Relaxed structures from a DFT study of N on O's site in amorphous Ga2O3

They can include metastable forms and reference structures, such as a clean host or a free molecule. Learned potentials proposed many of the starting structures, and made any amorphous part.

A periodic cell (72 Ga, 1 N and 107 O atoms, charge +1), relaxed in r2SCAN:
180
Lattice="12.8758 0 0 0 12.8758 0 0 0 12.8758" pbc="T T T"
O 0.044 3.097 0.051
O 12.702 6.228 0.053
O 1.807 0.791 0.228
Ga 1.073 7.647 0.151
Ga 11.086 9.541 0.214
O 2.887 3.662 0.27
O 2.505 8.949 0.316
O 1.263 11.187 0.319
O 7.89 6.306 0.367
Ga 11.314 2.245 0.74
O 2.555 6.49 0.806
Ga 3.831 7.822 0.816
Ga 1.525 2.442 0.883
Ga 4.59 2.867 0.941
O 12.025 0.493 1.033
O 12.715 8.912 0.987
O 8.36 12.081 1.007
Ga 3.067 12.602 0.99
O 6.186 3.971 1.099
O 10.73 4.355 1.16
Ga 6.99 10.836 1.209
Ga 6.675 7.505 1.258
O 4.452 1.031 1.397
O 9.507 2.069 1.449
O 7.61 9.09 1.411
Ga 12.178 5.417 1.565
O 10.403 9.431 1.944
Ga 2.665 5.08 2.034
Ga 1.167 10.364 1.967
Ga 8.863 0.517 2.211
O 4.839 8.625 2.15
O 5.578 11.456 2.195
O 2.841 11.252 2.381
O 0.812 4.799 2.463
O 11.712 2.393 2.647
O 3.88 3.664 2.555
O 11.365 6.74 2.582
O 6.216 6.394 2.689
Ga 11.909 8.483 2.706
Ga 5.552 0.37 2.766
O 1.561 2.285 2.758
Ga 6.875 4.648 2.753
Ga 12.008 0.221 2.881
O 7.202 1.156 2.87
Ga 8.845 9.303 2.889
Ga 9.96 3.238 3.002
O 8.718 4.724 2.985
O 0.983 8.822 3.092
Ga 4.288 10.306 3.075
O 0.018 11.38 3.14
O 10.21 12.766 3.323
O 3.353 6.255 3.374
Ga 0.126 3.339 3.549
O 8.808 7.561 3.612
O 7.988 10.737 3.597
Ga 10.005 6.018 3.684
Ga 4.895 7.343 3.749
Ga 3.165 2.426 3.829
O 4.4 0.99 4.069
O 11.097 4.442 4.057
O 6.378 3.654 4.235
O 9.258 2.155 4.422
O 3.718 8.848 4.379
O 11.397 9.153 4.408
O 12.279 0.907 4.634
Ga 7.42 2.066 4.632
Ga 1.96 8.418 4.571
O 6.176 8.383 4.684
O 4.639 11.175 4.746
Ga 12.628 10.492 4.798
Ga 10.39 0.701 5.096
Ga 3.164 5.602 5.132
Ga 7.688 7.462 5.118
O 2.217 1.378 5.204
O 3.071 3.795 5.241
Ga 7.724 11.56 5.21
O 0.346 3.835 5.318
O 6.85 0.403 5.368
O 10.706 6.505 5.409
Ga 3.605 12.721 5.375
O 4.958 6.093 5.518
O 1.798 6.842 5.472
O 1.086 9.538 5.747
Ga 5.197 9.674 5.718
Ga 10.55 8.284 5.826
Ga 6.245 4.576 5.937
Ga 11.785 4.972 5.869
O 7.768 5.726 5.856
O 9.312 12.153 5.946
Ga 0.597 0.216 5.952
O 2.073 11.889 6.023
O 8.746 8.58 6.139
O 12.063 11.69 6.06
Ga 1.647 2.852 6.221
O 6.782 10.483 6.433
O 7.034 2.851 6.528
O 10.418 1.389 6.897
O 4.538 0.13 6.973
Ga 6.166 1.027 7.036
O 0.53 1.569 7.214
O 4.499 8.741 7.167
O 11.277 9.172 7.238
O 12.795 6.01 7.261
Ga 1.396 7.077 7.312
Ga 1.901 10.392 7.274
O 11.014 4.224 7.455
Ga 4.963 6.935 7.546
Ga 9.312 0.069 7.638
O 3.039 6.217 7.634
Ga 7.531 9.208 7.59
O 5.267 4.95 7.747
Ga 8.267 6.117 7.689
O 6.876 7.415 7.66
Ga 11.679 10.934 7.784
O 2.244 3.307 7.913
O 7.687 0.729 8.09
Ga 11.079 2.521 8.166
O 9.898 6.701 8.226
O 0.575 11.37 8.169
Ga 7.877 2.754 8.325
Ga 3.429 4.578 8.33
O 1.439 8.667 8.258
O 5.197 2.046 8.4
O 3.439 10.833 8.361
O 7.761 4.653 8.648
Ga 11.532 5.686 8.626
O 10.485 12.043 8.704
Ga 3.913 12.643 8.661
Ga 10.52 8.497 8.829
Ga 1.28 2.029 8.943
O 8.883 9.298 8.853
Ga 4.573 9.407 9.027
O 6.406 9.97 9.138
O 9.466 2.429 9.246
O 2.312 0.466 9.317
N 6.201 2.595 9.34
O 12.363 2.34 9.447
Ga 5.982 4.476 9.481
O 11.869 7.428 9.505
O 4.819 7.516 9.468
O 11.651 9.997 9.654
Ga 0.402 8.976 9.832
Ga 1.08 12.03 9.788
O 4.013 4.485 10.045
O 5.094 12.722 10.141
O 12.258 5.021 10.287
Ga 7.824 9.76 10.328
O 1.498 10.404 10.527
O 1.629 2.912 10.622
Ga 10.824 11.651 10.607
Ga 5.895 1.441 10.792
O 12.634 12.721 10.807
O 4.236 9.764 10.87
Ga 12.641 3.335 11.028
O 6.309 5.468 11.016
Ga 5.83 7.277 10.954
Ga 9.205 1.959 11.051
O 7.539 8.086 11.11
O 9.05 10.853 11.057
Ga 3.243 3.385 11.295
Ga 11.902 6.681 11.272
O 0.657 7.844 11.255
Ga 5.146 11.299 11.334
O 9.949 0.313 11.447
O 10.051 5.89 11.384
O 7.516 1.002 11.49
O 10.798 2.829 11.768
O 4.781 2.458 11.902
O 8.347 3.604 11.908
Ga 2.608 10.293 11.949
Ga 8.952 7.244 11.987
O 10.477 8.241 11.994
Ga 8.38 12.294 12.015
O 6.718 11.032 12.192
Ga 9.951 4.384 12.37
O 11.423 11.112 12.35
Ga 7.052 4.718 12.524
O 3.787 11.629 12.513
Ga 12.854 12.365 12.619
O 5.354 7.417 12.755

A periodic cell (72 Ga, 1 N and 107 O atoms, charge +1), relaxed in HSE06:
180
Lattice="12.8758 0 0 0 12.8758 0 0 0 12.8758" pbc="T T T"
O 0.05 3.078 0.042
O 12.706 6.229 0.048
Ga 1.073 7.647 0.139
Ga 11.089 9.522 0.223
O 1.811 0.78 0.262
O 2.887 3.652 0.266
O 2.508 8.936 0.286
O 1.236 11.167 0.318
O 7.883 6.313 0.358
Ga 11.322 2.247 0.75
O 2.559 6.491 0.808
Ga 3.831 7.822 0.805
Ga 1.528 2.436 0.886
Ga 4.594 2.87 0.937
O 12.023 0.49 1.041
O 12.713 8.895 0.993
O 8.348 12.097 1.005
Ga 3.089 12.613 0.997
O 6.19 3.978 1.098
O 10.748 4.352 1.154
Ga 6.672 7.511 1.249
Ga 6.985 10.848 1.212
O 4.471 1.036 1.399
O 7.596 9.1 1.421
O 9.518 2.078 1.464
Ga 12.181 5.425 1.559
Ga 2.666 5.081 2.031
O 10.404 9.419 1.95
Ga 1.165 10.381 1.979
O 4.83 8.626 2.142
Ga 8.86 0.528 2.207
O 5.584 11.46 2.216
O 2.846 11.251 2.368
O 3.874 3.662 2.544
O 0.813 4.807 2.454
O 11.373 6.739 2.586
O 11.72 2.394 2.655
Ga 6.887 4.656 2.75
O 6.223 6.4 2.68
Ga 11.914 8.481 2.71
Ga 5.556 0.376 2.776
O 1.563 2.307 2.76
Ga 11.996 0.216 2.888
O 7.205 1.156 2.882
Ga 8.842 9.3 2.886
Ga 9.968 3.24 3.01
O 8.729 4.729 2.98
O 0.986 8.837 3.096
Ga 4.286 10.309 3.079
O 0.016 11.382 3.15
O 10.199 12.783 3.323
O 3.366 6.252 3.367
Ga 0.13 3.355 3.542
O 8.815 7.564 3.619
O 8.002 10.732 3.609
Ga 10.013 6.018 3.683
Ga 4.898 7.349 3.733
Ga 3.162 2.429 3.827
O 4.388 0.984 4.065
O 11.102 4.444 4.056
O 6.396 3.665 4.233
O 9.258 2.166 4.432
O 3.723 8.845 4.367
O 11.413 9.144 4.413
O 12.267 0.888 4.64
Ga 7.422 2.073 4.639
Ga 1.967 8.421 4.57
O 6.173 8.371 4.687
Ga 12.634 10.487 4.805
O 4.619 11.166 4.757
Ga 10.384 0.715 5.098
Ga 3.177 5.603 5.118
Ga 7.69 7.46 5.116
O 2.219 1.383 5.202
O 3.06 3.801 5.227
Ga 7.731 11.565 5.212
O 0.344 3.833 5.314
O 6.849 0.408 5.371
O 10.714 6.501 5.404
Ga 3.601 12.726 5.385
O 4.96 6.079 5.523
O 1.826 6.849 5.479
O 1.107 9.55 5.74
Ga 5.203 9.669 5.716
Ga 10.551 8.277 5.82
Ga 6.248 4.582 5.936
Ga 11.79 4.971 5.87
O 7.766 5.731 5.86
O 9.31 12.175 5.944
Ga 0.589 0.217 5.957
O 2.067 11.903 6.034
O 8.75 8.566 6.139
O 12.073 11.676 6.07
Ga 1.648 2.854 6.215
O 6.794 10.473 6.42
O 7.027 2.858 6.525
O 10.43 1.388 6.909
O 4.537 0.136 6.981
Ga 6.165 1.03 7.037
O 0.545 1.573 7.209
O 4.517 8.741 7.169
O 11.271 9.168 7.233
O 12.801 6.014 7.257
Ga 1.404 7.076 7.314
Ga 1.893 10.399 7.277
O 11.034 4.223 7.457
Ga 9.319 0.075 7.639
Ga 4.965 6.937 7.557
Ga 7.533 9.199 7.583
Ga 8.267 6.116 7.689
O 3.04 6.23 7.663
O 6.879 7.411 7.66
O 5.261 4.959 7.755
Ga 11.675 10.925 7.787
O 2.251 3.313 7.905
O 7.694 0.741 8.078
Ga 11.074 2.527 8.178
O 9.901 6.688 8.222
O 0.566 11.362 8.179
Ga 7.869 2.756 8.326
Ga 3.425 4.587 8.338
O 1.42 8.668 8.251
O 5.21 2.054 8.395
O 3.439 10.827 8.351
O 7.752 4.653 8.64
Ga 11.541 5.686 8.622
O 10.469 12.022 8.701
Ga 3.899 12.635 8.66
Ga 10.524 8.484 8.817
O 8.885 9.273 8.846
Ga 1.287 2.034 8.934
Ga 4.584 9.412 9.027
O 6.416 9.967 9.128
O 9.459 2.436 9.248
O 2.297 0.458 9.312
N 6.188 2.593 9.326
O 12.37 2.335 9.444
Ga 5.978 4.473 9.477
O 11.861 7.418 9.506
O 4.834 7.527 9.475
O 11.645 9.986 9.65
Ga 0.4 8.978 9.83
Ga 1.063 12.029 9.793
O 4.01 4.481 10.048
O 5.079 12.732 10.143
O 12.253 5.012 10.285
Ga 7.831 9.742 10.309
O 1.495 10.406 10.525
O 1.634 2.913 10.613
Ga 10.803 11.641 10.607
Ga 5.891 1.448 10.785
O 12.617 12.695 10.82
O 4.233 9.79 10.857
Ga 12.646 3.327 11.024
O 6.308 5.457 11.017
Ga 5.84 7.266 10.956
O 9.019 10.862 11.043
Ga 9.206 1.957 11.051
O 7.543 8.08 11.109
O 0.645 7.843 11.249
Ga 3.242 3.386 11.297
Ga 11.904 6.672 11.268
Ga 5.135 11.314 11.34
O 9.93 0.304 11.436
O 10.058 5.885 11.4
O 7.512 1.011 11.478
O 10.8 2.818 11.772
O 4.778 2.458 11.9
O 8.356 3.605 11.921
Ga 2.598 10.299 11.948
Ga 8.955 7.237 11.985
O 10.47 8.235 12.002
Ga 8.359 12.297 12.011
O 6.697 11.064 12.21
Ga 9.963 4.374 12.371
O 11.388 11.098 12.356
Ga 7.059 4.718 12.524
O 3.772 11.631 12.513
Ga 12.82 12.336 12.629
O 5.356 7.423 12.75

A periodic cell (72 Ga and 108 O atoms), relaxed in r2SCAN:
180
Lattice="12.8758 0 0 0 12.8758 0 0 0 12.8758" pbc="T T T"
O 0.067 3.095 0.035
O 3.018 3.307 0.005
O 12.755 6.192 0.007
Ga 1.121 7.621 0.104
O 2.551 8.911 0.221
Ga 11.132 9.464 0.171
O 1.7 0.696 0.259
O 1.243 11.101 0.271
O 8.083 6.3 0.412
Ga 11.326 2.246 0.692
Ga 1.574 2.421 0.801
O 2.618 6.486 0.822
Ga 3.901 7.846 0.777
Ga 4.63 2.916 0.92
Ga 3.087 12.614 0.934
O 11.953 0.466 1.001
O 12.75 8.846 0.972
O 8.324 12.108 0.997
O 6.225 4.014 1.213
O 10.731 4.36 1.154
Ga 6.83 7.399 1.16
Ga 6.984 10.832 1.267
O 4.431 1.062 1.381
O 9.513 2.097 1.435
O 7.587 9.079 1.418
Ga 12.183 5.424 1.518
O 10.437 9.39 1.905
Ga 1.177 10.391 1.956
Ga 8.854 0.547 2.166
Ga 2.647 5.224 2.172
O 4.754 8.72 2.162
O 2.84 11.302 2.341
O 5.582 11.499 2.265
O 3.802 3.759 2.466
O 0.812 4.852 2.465
O 11.73 2.39 2.609
O 11.398 6.737 2.573
O 1.58 2.314 2.702
O 6.252 6.474 2.692
Ga 11.95 8.478 2.692
Ga 11.99 0.246 2.848
Ga 5.533 0.426 2.77
O 7.184 1.225 2.806
Ga 6.933 4.732 2.758
Ga 8.867 9.253 2.819
Ga 9.98 3.248 2.975
O 8.757 4.741 3.017
O 1.024 8.866 3.087
Ga 4.258 10.396 3.126
O 0.015 11.406 3.115
O 10.187 12.785 3.302
Ga 0.14 3.354 3.5
O 3.373 6.369 3.461
O 8.03 10.703 3.531
O 8.839 7.556 3.613
Ga 10.035 6.018 3.667
Ga 4.922 7.465 3.688
Ga 3.164 2.508 3.79
O 11.127 4.432 4.036
O 4.443 1.111 4.103
O 6.39 3.706 4.23
O 9.245 2.173 4.404
O 3.743 8.954 4.43
O 11.444 9.16 4.393
O 12.267 0.926 4.602
Ga 7.403 2.092 4.554
Ga 1.985 8.497 4.588
O 6.184 8.451 4.686
Ga 12.638 10.537 4.785
O 4.582 11.294 4.842
Ga 10.374 0.702 5.064
Ga 7.673 7.469 5.086
O 6.899 0.323 5.225
O 2.227 1.46 5.18
O 3.091 3.882 5.2
Ga 3.2 5.702 5.237
Ga 7.79 11.481 5.15
O 0.387 3.888 5.258
O 10.73 6.508 5.388
Ga 3.617 0.017 5.494
O 1.784 6.925 5.475
O 5.004 6.157 5.56
O 1.143 9.662 5.733
Ga 5.171 9.736 5.742
Ga 11.809 4.973 5.835
O 7.777 5.714 5.796
Ga 10.551 8.288 5.783
Ga 6.221 4.587 5.929
O 9.328 12.119 5.934
Ga 0.566 0.284 5.952
O 12.045 11.728 6.042
O 8.748 8.596 6.095
O 2.084 12.035 6.106
Ga 1.666 2.929 6.191
O 6.798 10.511 6.42
O 6.913 2.729 6.514
Ga 6.295 0.868 6.879
O 10.38 1.381 6.851
O 4.537 0.513 7.149
O 0.433 1.702 7.138
O 12.827 5.978 7.239
O 4.514 8.751 7.179
O 11.289 9.149 7.204
Ga 1.388 7.098 7.311
Ga 1.96 10.485 7.289
O 11.02 4.213 7.402
O 3.043 6.186 7.548
Ga 5.013 6.94 7.534
Ga 9.331 0.043 7.626
Ga 8.307 6.097 7.615
O 6.915 7.391 7.605
Ga 7.539 9.196 7.567
O 5.272 4.891 7.704
Ga 11.644 10.906 7.746
O 2.319 3.267 7.877
O 7.683 0.696 8.055
Ga 11.101 2.503 8.102
O 9.917 6.682 8.193
O 1.473 8.669 8.246
O 0.516 11.273 8.153
Ga 7.905 2.717 8.269
O 3.503 10.93 8.336
Ga 3.422 4.596 8.355
O 7.773 4.607 8.499
Ga 11.548 5.663 8.593
O 10.481 12.021 8.699
Ga 10.544 8.474 8.81
O 8.919 9.291 8.804
Ga 1.224 2.042 8.899
Ga 3.893 12.848 8.902
Ga 4.581 9.438 9.01
O 2.075 0.383 9.08
O 6.445 9.861 9.098
O 9.481 2.364 9.185
O 12.305 2.29 9.434
O 6.419 2.646 9.383
Ga 6.02 4.439 9.424
O 4.863 7.468 9.447
O 11.902 7.407 9.453
O 11.63 9.964 9.654
Ga 0.406 8.966 9.8
Ga 0.968 11.993 9.759
O 5.435 12.433 9.937
O 4.101 4.426 10.017
O 4.036 1.545 10.188
O 12.289 5.011 10.226
Ga 7.858 9.69 10.291
O 1.57 2.97 10.515
O 1.498 10.396 10.483
Ga 10.798 11.624 10.632
Ga 5.837 1.4 10.654
O 12.572 12.688 10.821
Ga 5.891 7.18 10.932
O 4.243 9.724 10.854
Ga 9.205 1.916 11.006
Ga 3.346 3.028 11.037
Ga 12.628 3.331 10.997
O 6.441 5.396 10.968
O 9.022 10.826 11.048
O 7.588 8.021 11.064
Ga 11.919 6.652 11.234
O 0.668 7.829 11.219
O 7.493 0.93 11.331
O 10.087 5.82 11.328
Ga 5.195 11.249 11.301
O 9.927 0.28 11.47
O 10.803 2.838 11.754
O 8.375 3.478 11.879
O 10.534 8.177 11.929
Ga 2.62 10.288 11.895
O 5.427 2.809 12.018
Ga 8.993 7.167 11.962
Ga 8.312 12.27 11.986
Ga 6.749 4.123 12.315
O 6.701 10.99 12.263
Ga 9.874 4.377 12.394
O 11.416 11.065 12.36
O 3.77 11.69 12.396
Ga 12.853 12.339 12.629
O 5.424 7.393 12.743

A periodic cell (72 Ga, 1 N and 107 O atoms, net moment 1 μB), relaxed in r2SCAN:
180
Lattice="12.8758 0 0 0 12.8758 0 0 0 12.8758" pbc="T T T"
O 12.719 6.191 0.008
O 1.726 0.841 0.103
O 12.867 3.128 0.073
Ga 1.085 7.65 0.124
Ga 11.101 9.489 0.164
O 2.539 8.954 0.284
O 1.207 11.124 0.327
O 2.789 3.649 0.362
O 7.866 6.235 0.351
Ga 11.283 2.232 0.709
O 2.548 6.505 0.771
Ga 3.843 7.822 0.797
Ga 1.465 2.45 0.906
O 12.686 8.822 0.926
O 12.028 0.497 1.028
O 8.31 12.059 0.97
Ga 4.856 3.17 1.116
O 4.686 1.28 1.164
O 10.691 4.354 1.191
Ga 6.69 7.434 1.233
Ga 6.961 10.78 1.16
O 6.609 3.864 1.396
O 7.603 9.047 1.388
O 9.509 2.054 1.468
Ga 12.184 5.39 1.513
Ga 2.637 5.058 1.949
O 10.419 9.396 1.901
Ga 1.256 10.47 2.047
Ga 8.853 0.482 2.174
O 4.854 8.585 2.156
O 5.563 11.424 2.151
O 0.805 4.803 2.454
Ga 5.496 0.357 2.58
O 11.731 2.371 2.647
O 3.922 3.748 2.622
O 11.426 6.715 2.587
Ga 11.94 8.476 2.664
O 2.791 11.111 2.704
O 7.179 1.099 2.813
O 1.553 2.302 2.774
O 6.295 6.413 2.762
Ga 8.87 9.24 2.834
Ga 12.003 0.253 2.887
Ga 7.059 4.723 2.913
Ga 10.007 3.215 3.026
O 0.948 8.829 3.07
Ga 4.295 10.278 3.107
O 12.84 11.402 3.139
O 8.867 4.745 3.158
O 3.343 6.269 3.325
O 10.196 12.776 3.322
Ga 0.116 3.376 3.577
O 8.881 7.539 3.626
O 8.039 10.668 3.569
Ga 10.13 6.015 3.731
Ga 4.906 7.335 3.748
Ga 3.169 2.427 3.793
O 4.409 0.971 3.943
O 11.232 4.393 4.103
O 6.441 3.636 4.308
O 9.239 2.148 4.444
O 3.761 8.807 4.435
O 11.381 9.141 4.388
Ga 7.392 1.991 4.514
Ga 1.976 8.428 4.517
O 12.272 0.906 4.667
O 6.205 8.378 4.693
Ga 12.603 10.488 4.77
O 4.689 11.183 4.817
Ga 10.386 0.695 5.103
Ga 3.156 5.586 5.061
Ga 7.703 7.425 5.077
O 6.925 0.277 5.249
O 2.269 1.355 5.177
O 3.128 3.776 5.236
Ga 7.812 11.44 5.181
Ga 3.622 12.732 5.318
O 0.447 3.824 5.357
O 10.771 6.479 5.45
O 1.81 6.85 5.449
O 4.942 6.078 5.515
O 1.104 9.564 5.694
Ga 5.214 9.647 5.732
O 7.738 5.69 5.829
Ga 10.556 8.27 5.811
Ga 11.867 4.933 5.909
Ga 0.603 0.211 5.985
Ga 6.207 4.523 5.984
O 9.348 12.117 5.964
O 8.748 8.517 6.15
O 12.086 11.672 6.073
O 2.131 11.94 6.121
Ga 1.734 2.812 6.237
O 6.823 10.463 6.454
O 6.841 2.66 6.606
Ga 6.31 0.796 6.884
O 10.416 1.382 6.912
O 4.538 0.394 7.029
O 0.59 1.576 7.24
O 4.542 8.69 7.167
O 11.269 9.16 7.232
Ga 1.875 10.365 7.24
O 12.839 5.971 7.286
Ga 1.409 7.076 7.285
O 11.05 4.192 7.473
Ga 4.983 6.888 7.51
Ga 8.299 6.081 7.639
O 3.037 6.222 7.642
Ga 7.53 9.147 7.601
Ga 9.344 0.042 7.655
O 5.269 4.892 7.723
O 6.892 7.356 7.684
Ga 11.683 10.907 7.795
O 2.43 3.192 7.915
O 7.668 0.618 8.104
Ga 11.096 2.496 8.207
O 9.906 6.673 8.225
O 1.425 8.664 8.232
O 0.573 11.346 8.17
Ga 7.848 2.68 8.303
O 3.453 10.743 8.262
Ga 3.407 4.617 8.377
O 7.775 4.565 8.482
Ga 11.541 5.674 8.631
Ga 3.823 12.516 8.575
O 10.518 12.047 8.724
Ga 10.527 8.48 8.834
O 8.888 9.275 8.851
Ga 1.349 2.067 9.013
Ga 4.556 9.314 9.021
O 6.392 9.901 9.149
O 9.441 2.344 9.225
O 2.298 0.419 9.314
O 12.404 2.335 9.477
N 6.308 2.645 9.487
Ga 6.034 4.521 9.487
O 11.873 7.416 9.491
O 4.812 7.451 9.455
O 11.657 9.984 9.653
Ga 0.419 8.982 9.834
Ga 1.025 12.026 9.791
O 5.195 12.527 9.856
O 4.097 4.501 10.024
O 12.252 5.027 10.276
Ga 7.835 9.748 10.326
O 1.519 10.423 10.527
Ga 5.751 1.292 10.641
O 1.686 3.079 10.62
Ga 10.796 11.683 10.637
O 6.621 5.589 10.849
O 4.189 9.691 10.849
O 12.588 12.708 10.825
Ga 5.859 7.263 10.935
Ga 12.687 3.378 11.047
O 9.023 10.907 10.999
Ga 9.136 1.995 11.066
O 0.657 7.835 11.231
O 7.528 8.14 11.17
Ga 5.167 11.19 11.171
Ga 11.876 6.676 11.268
O 7.375 0.969 11.424
O 4.082 1.646 11.353
Ga 3.401 3.455 11.409
O 10.041 5.849 11.393
O 9.869 0.35 11.48
O 10.765 2.846 11.763
O 8.297 3.56 11.893
O 10.435 8.215 11.936
Ga 8.907 7.179 11.97
Ga 2.561 10.38 12.026
Ga 8.298 12.306 11.979
O 6.691 10.992 12.139
O 5.146 3.836 12.298
Ga 9.867 4.367 12.411
O 11.374 11.109 12.362
O 3.834 11.731 12.355
Ga 6.859 4.582 12.491
Ga 12.848 12.336 12.642
O 5.353 7.346 12.745
Ga 3.485 0.581 12.759

A periodic cell (72 Ga, 1 N and 107 O atoms, net moment 1 μB), relaxed in HSE06:
180
Lattice="12.8758 0 0 0 12.8758 0 0 0 12.8758" pbc="T T T"
O 12.719 6.192 0.002
O 1.746 0.844 0.128
O 12.865 3.108 0.058
Ga 1.085 7.65 0.112
Ga 11.101 9.469 0.17
O 7.854 6.242 0.342
O 2.539 8.95 0.256
O 1.186 11.122 0.339
O 2.767 3.668 0.354
Ga 11.287 2.233 0.715
O 2.546 6.518 0.773
Ga 3.84 7.83 0.788
Ga 1.465 2.453 0.904
O 12.684 8.806 0.93
O 12.024 0.493 1.035
O 8.302 12.072 0.969
Ga 4.881 3.165 1.128
O 4.703 1.28 1.17
O 10.704 4.35 1.184
Ga 6.686 7.44 1.227
Ga 6.96 10.788 1.164
O 6.621 3.87 1.4
O 7.593 9.054 1.399
O 9.519 2.06 1.482
Ga 12.183 5.399 1.507
Ga 2.637 5.052 1.925
O 10.42 9.384 1.905
O 4.846 8.587 2.15
Ga 1.253 10.489 2.065
Ga 8.85 0.491 2.171
O 5.574 11.425 2.172
O 0.805 4.808 2.439
Ga 5.499 0.357 2.591
O 3.915 3.737 2.605
O 11.432 6.714 2.589
O 11.739 2.37 2.653
Ga 11.945 8.473 2.667
O 2.802 11.107 2.688
O 7.181 1.1 2.823
O 1.554 2.321 2.772
O 6.302 6.418 2.754
Ga 8.869 9.236 2.833
Ga 11.991 0.252 2.894
Ga 7.072 4.731 2.913
Ga 10.018 3.216 3.032
O 0.946 8.846 3.079
Ga 4.297 10.279 3.113
O 8.879 4.748 3.155
O 12.838 11.406 3.154
O 3.36 6.258 3.312
O 10.187 12.791 3.323
Ga 0.121 3.391 3.567
O 8.886 7.541 3.633
O 8.056 10.662 3.582
Ga 10.138 6.015 3.73
Ga 4.907 7.338 3.732
Ga 3.165 2.425 3.789
O 4.4 0.965 3.941
O 11.237 4.395 4.1
O 6.459 3.647 4.311
O 3.763 8.805 4.423
O 11.392 9.133 4.392
Ga 7.397 1.998 4.516
O 9.242 2.156 4.451
Ga 1.981 8.431 4.519
O 12.26 0.886 4.676
O 6.2 8.366 4.694
Ga 12.607 10.481 4.778
O 4.674 11.175 4.826
Ga 3.168 5.583 5.04
Ga 10.38 0.707 5.108
Ga 7.703 7.425 5.077
O 2.273 1.357 5.175
O 3.115 3.78 5.219
Ga 7.819 11.447 5.182
O 6.927 0.284 5.251
Ga 3.618 12.735 5.325
O 0.442 3.819 5.351
O 10.78 6.476 5.444
O 4.941 6.068 5.519
O 1.837 6.855 5.454
O 1.119 9.57 5.693
Ga 5.223 9.643 5.73
O 7.735 5.695 5.831
Ga 10.556 8.263 5.806
Ga 11.873 4.931 5.909
Ga 0.596 0.208 5.992
Ga 6.207 4.533 5.984
O 9.346 12.138 5.963
O 12.097 11.657 6.084
O 2.124 11.947 6.122
Ga 1.734 2.812 6.229
O 8.753 8.504 6.15
O 6.837 10.451 6.44
O 6.833 2.668 6.605
Ga 6.308 0.809 6.878
O 10.426 1.381 6.926
O 4.543 0.388 7.034
O 0.607 1.575 7.236
O 4.556 8.693 7.168
O 11.264 9.155 7.226
Ga 1.871 10.371 7.244
O 12.844 5.976 7.28
Ga 1.418 7.074 7.288
O 11.068 4.19 7.474
Ga 4.981 6.892 7.517
Ga 8.297 6.081 7.638
Ga 7.533 9.14 7.594
Ga 9.348 0.047 7.656
O 5.263 4.899 7.726
O 3.039 6.235 7.673
O 6.893 7.354 7.676
Ga 11.682 10.896 7.801
O 2.423 3.209 7.906
O 7.673 0.633 8.087
Ga 11.088 2.504 8.22
O 9.908 6.66 8.216
O 1.409 8.665 8.226
O 0.57 11.341 8.18
Ga 7.843 2.685 8.299
O 3.452 10.743 8.257
Ga 3.405 4.622 8.382
O 7.764 4.566 8.474
Ga 11.549 5.673 8.626
Ga 3.818 12.512 8.575
O 10.501 12.024 8.72
Ga 10.531 8.466 8.82
O 8.891 9.25 8.845
Ga 1.355 2.072 9.003
Ga 4.571 9.321 9.019
O 6.406 9.9 9.136
O 9.432 2.354 9.227
O 2.292 0.416 9.31
O 12.409 2.33 9.473
N 6.303 2.645 9.483
Ga 6.027 4.524 9.482
O 11.862 7.403 9.494
O 4.829 7.462 9.457
O 11.656 9.971 9.645
Ga 0.42 8.984 9.833
Ga 1.017 12.028 9.796
O 5.182 12.532 9.864
O 4.098 4.49 10.025
O 12.244 5.017 10.274
Ga 7.843 9.731 10.309
O 1.513 10.429 10.534
Ga 5.751 1.291 10.641
O 1.692 3.079 10.611
Ga 10.776 11.674 10.634
O 4.191 9.71 10.835
O 12.576 12.684 10.834
O 6.611 5.581 10.85
Ga 5.865 7.257 10.938
Ga 12.697 3.373 11.04
O 8.999 10.909 10.989
Ga 9.134 1.99 11.066
O 0.643 7.834 11.225
O 7.532 8.134 11.166
Ga 5.159 11.198 11.182
Ga 11.873 6.667 11.265
O 7.372 0.97 11.419
O 4.097 1.657 11.373
Ga 3.401 3.46 11.418
O 10.043 5.842 11.407
O 9.854 0.338 11.466
O 10.759 2.831 11.769
O 8.298 3.558 11.901
O 10.429 8.204 11.947
Ga 8.907 7.171 11.969
Ga 2.549 10.394 12.033
Ga 8.283 12.305 11.976
O 6.676 11.013 12.157
O 5.138 3.855 12.322
Ga 9.873 4.354 12.409
O 11.349 11.089 12.36
O 3.821 11.739 12.354
Ga 6.862 4.58 12.491
Ga 12.809 12.309 12.649
O 5.353 7.363 12.741
Ga 3.494 0.589 12.771
